Relaxed surfaces of CaLa3Te4 (Cmmm)

Miller indices refer to the conventional cell with roughly a = 9.0 Å, b = 12.6 Å, c = 4.5 Å. A slab's termination, or an adsorbate's site, needn't be the most stable one. Unless it was free, the lattice is the bulk crystal's, which may come from another functional.

A (201) slab (4 Ca, 12 La and 16 Te atoms), relaxed in LDA:
32
Lattice="8.9203 0 0 0.0127 8.9203 0 0 0 25.2166" pbc="T T F"
Te 6.634 2.226 7.681
Te 2.236 6.631 7.681
Te 6.621 6.612 7.652
Te 2.208 2.205 7.8
Ca 4.434 4.427 8.059
La 8.874 4.456 8.071
La 8.859 8.846 8.132
La 4.469 8.867 8.071
Ca 2.217 2.214 10.939
La 6.676 2.185 10.937
La 2.195 6.673 10.937
La 6.707 6.697 10.915
Te 4.39 0.013 11.122
Te 0.019 4.39 11.122
Te 4.42 4.414 11.074
Te 0.032 0.032 11.211
Te 2.176 2.173 14.006
Te 6.739 2.192 14.094
Te 2.202 6.735 14.094
Te 6.721 6.711 14.143
La 4.452 0.02 14.28
La 4.434 4.428 14.302
La 0.026 4.452 14.28
Ca 8.924 8.912 14.278
La 2.282 2.279 17.085
La 6.672 2.258 17.145
La 2.268 6.669 17.145
Ca 6.707 6.698 17.157
Te 0 0 17.416
Te 8.905 4.495 17.536
Te 4.507 8.899 17.536
Te 4.52 4.514 17.565

A (010) slab (2 Ca, 6 La and 8 Te atoms), relaxed in LDA with the first 8 atoms held:
16
Lattice="4.4382 0 0 0 8.9768 0 0 0 25.1521" pbc="T T F"
La 0 0 11.029
Te 2.219 2.322 11.029
Ca 0 4.488 11.029
Te 2.219 6.655 11.029
Te 0 4.488 14.123
Te 0 0 14.238
La 2.219 2.244 14.181
La 2.219 6.733 14.181
Te 0 0 7.687
Te 0 4.488 7.794
La 2.219 2.203 8.021
La 2.219 6.773 8.021
Ca 0 0 17.22
La 0 4.488 17.156
Te 2.219 2.195 17.474
Te 2.219 6.781 17.474

A (311) slab (10 Ca, 30 La and 40 Te atoms), relaxed in LDA:
80
Lattice="8.9203 0 0 -4.4417 23.1285 0 0 0 27.8117" pbc="T T F"
La 2.249 11.062 8.134
Te -0.08 9.235 8.223
Te 4.554 9.181 8.237
Ca 4.501 22.575 8.178
Te -2.117 20.837 8.312
Te 2.226 20.793 8.292
La 6.746 7.206 9.224
La 2.207 7.278 9.314
La 0.029 18.793 9.311
La 4.533 18.815 9.275
Te -0.003 4.946 9.475
Te -2.215 16.554 9.493
Te 4.499 5.032 9.596
Te 2.31 16.569 9.591
La 2.278 3.025 10.505
Ca 6.673 3.03 10.466
La 0.001 14.594 10.511
Ca 4.563 14.622 10.51
Te 4.515 0.843 10.729
Te -2.219 12.401 10.741
Te -0.02 0.887 10.763
Te 2.331 12.5 10.821
La 0.092 10.214 11.31
La 4.468 10.224 11.303
La -2.19 21.786 11.416
La 2.275 21.793 11.382
Te 6.698 8.099 12.132
Te 4.458 19.647 12.189
Te 0.098 19.681 12.248
Te 2.322 8.097 12.271
La 0.053 5.938 12.622
Ca 4.508 5.934 12.633
La -2.171 17.525 12.64
Ca 2.282 17.495 12.614
Te 6.696 3.863 13.324
Te 2.322 3.879 13.404
Te 4.486 15.443 13.386
Te 0.096 15.458 13.437
La 0.05 1.674 13.906
La 4.51 1.674 13.906
La -2.171 13.238 13.906
La 2.29 13.238 13.906
Te 0.093 11.034 14.425
Te 4.483 11.019 14.375
Te 2.257 22.597 14.408
Te -2.117 22.614 14.488
Ca 2.297 8.982 15.198
La 6.75 8.952 15.172
Ca 0.071 20.543 15.179
La 4.527 20.539 15.19
Te 2.257 18.38 15.54
Te 0.121 6.83 15.623
Te 4.481 6.796 15.564
Te -2.118 18.378 15.68
La 2.305 4.684 16.429
La 6.769 4.69 16.396
La 0.111 16.253 16.509
La 4.487 16.262 16.502
Te 0.121 2.461 17.049
Te 2.248 13.977 16.99
Te 4.506 2.505 17.082
Te -2.123 14.076 17.07
Ca 2.348 0.318 17.345
La 6.743 0.323 17.307
Ca 0.016 11.855 17.302
La 4.579 11.883 17.301
Te 2.269 9.908 18.221
Te 0.08 21.445 18.216
Te 6.794 9.923 18.319
Te 4.582 21.531 18.337
La 0.046 7.662 18.537
La 4.55 7.684 18.5
La 2.372 19.198 18.498
La -2.167 19.271 18.588
Te 6.696 5.64 19.499
Te 2.353 5.684 19.52
Ca 0.078 3.902 19.633
Te 4.659 17.242 19.588
Te 0.025 17.296 19.575
La 2.33 15.415 19.678
